FeBi2F8 (C2/m)

The starting structure is a guess, made by putting other elements into another crystal's structure, and relaxing or resizing it with learned potentials.

How was it computed?
We optimised the atoms and lattice with plane-wave HSE06 in our DFT code, keeping the symmetry. For comparison we relaxed it with r2SCAN (our DFT code) and the machine-learned potential SevenNet-l3i5.

Computing times, on virtual CPUs of a shared AMD EPYC server
Method | k-points | One run
HSE06 (our DFT code) | 5×5×6 | 88 s on 6 CPUs
HSE06 (VASP) | 3×3×3 | not given
r2SCAN (our DFT code) | 5×5×6 | 1.8 min on 2 CPUs
r2SCAN+rVV10 (our DFT code) | 5×5×6 | 71 s on 1 CPU
HISS (our DFT code) | 3×3×3 | 72 s on 2 CPUs
SevenNet-l3i5 | n/a | under 1 s on 1 CPU
PBEsol+DMFT (w2dynamics) | 8×6×6 | not given
One run is the wall time to compute the 11-atom cell from scratch, at fixed geometry with those k-points, plus any analysis of its bands, orbitals and charges, which differs between methods. Semilocal runs correct the energies, forces and stresses of HSE06 (VASP) and HISS (our DFT code) for a coarse k-mesh, and a single run's time leaves them out. DMFT's k-points and times are for primitive cells, which can have fewer atoms, and one run covers its bands and all the iterations of its loop.

Spin-orbit coupling is left out of the properties listed below, though the crystal holds Bi. Bulk FeBi2F8 was computed with parallel spins. At its relaxed geometry under PBEsol, the lower of two antiparallel starts ends within 15 meV per magnetic atom, so the true order is left open.

Where are the atoms?
The crystal is monoclinic, C2/m (No. 12), with a = 9.987 Å, b = 7.340 Å, c = 4.774 Å, β = 110.0°. Its sites are F 4i (0.133, 0, 0.766), 4i (0.412, 0, 0.155), 8j (0.145, 0.191, 0.269); Fe 2a (0, 0, 0); Bi 4i (0.323, 0, 0.657).

What does the calculation predict?
Method | Band gap (eV) | Formation energy (eV/atom) | Spin moment per atom (μB) | Volume per atom (Å³)
HSE06 | 3.15 | −2.483 | 0.36 | 14.95
r2SCAN | 0.98 | −2.521 | 0.36 | 14.53
SevenNet-l3i5 | n/a | n/a | n/a | 15.06

The hybrid HISS in our DFT code disagrees on the band gap, giving 4.33 eV. Local-orbital PBEsol in the program GPAW disagrees on the band gap, giving 0.06 eV. Dynamical mean-field theory (PBEsol+DMFT in w2dynamics; U = 7.2 eV and J = 0.82 eV on Fe d; a static U of 12 eV on F p) describes the paramagnet at 600 K. Such results depend on U and J, and a gap is typically 0.6 eV off. The paramagnet is an insulator, whose states are 97% Fe d just below the gap and 1% just above. It has a gap of about 3.2 eV and unscreened d moments of up to 3.9 μB.

What is known of its stability?
At 0 K, PBEsol in our DFT code finds no imaginary vibration at the zone centre, though SevenNet-l3i5 finds it unstable, with imaginary vibration in a supercell of 22 atoms (down to 30i cm⁻¹).